Relaxed point defects in SrNaAu2In2 (Pmn21)

Each is one defect in a periodic cell, named by the atoms that it adds and removes. Nearby atoms may have rearranged, and its site needn't be the most stable one. Unless it was free, the lattice is the bulk crystal's, which may come from another functional.

One Sr vacancy (Au16In16Na8Sr7), relaxed in r2SCAN:
47
Lattice="0 7.6781 -8.5015 9.136 -7.6781 0 18.2721 -15.3562 -17.003" pbc="T T T"
Na 22.829 -13.236 -22.794
Au 25.13 -15.593 -22.332
In 20.539 -10.76 -21.739
In 18.272 -8.521 -20.699
Au 18.272 -11.308 -20.129
Sr 20.559 -13.639 -19.796
Sr 16.009 -5.947 -19.815
Na 16.113 -9.788 -18.393
Na 11.295 -2.11 -18.393
Au 22.872 -15.097 -18.054
In 13.735 -4.581 -17.529
In 18.272 -12.22 -17.438
In 20.553 -14.553 -16.448
In 16.059 -6.911 -16.416
Au 15.942 -11.792 -15.918
Au 11.466 -4.114 -15.918
Sr 22.838 -17.078 -15.54
Na 18.272 -13.192 -14.298
Na 13.715 -5.558 -14.293
Au 20.551 -15.593 -13.83
Au 15.985 -7.905 -13.824
In 16.083 -10.715 -13.337
In 11.325 -3.037 -13.337
In 9.136 -0.831 -12.293
In 13.682 -8.502 -12.167
Au 13.724 -11.275 -11.687
Au 9.136 -3.602 -11.639
Sr 11.399 -5.947 -11.314
Sr 6.85 1.717 -11.295
Na 6.858 -2.118 -10.06
Na 2.278 5.56 -10.06
Au 18.272 -15.112 -9.606
Au 13.672 -7.419 -9.552
In 9.136 -4.61 -8.995
In 4.537 3.098 -9.027
In 11.349 -6.911 -7.915
In 6.855 0.803 -7.946
Au 6.862 -4.077 -7.404
Au 2.274 3.601 -7.404
Sr 9.136 -1.725 -7.065
Sr 13.706 -9.4 -7.039
Na 9.136 -5.596 -5.775
Au 11.423 -7.905 -5.322
In 6.869 -3.082 -4.736
In 4.59 -0.823 -3.666
Au 4.549 -3.597 -3.186
Au 9.136 -7.467 -1.096
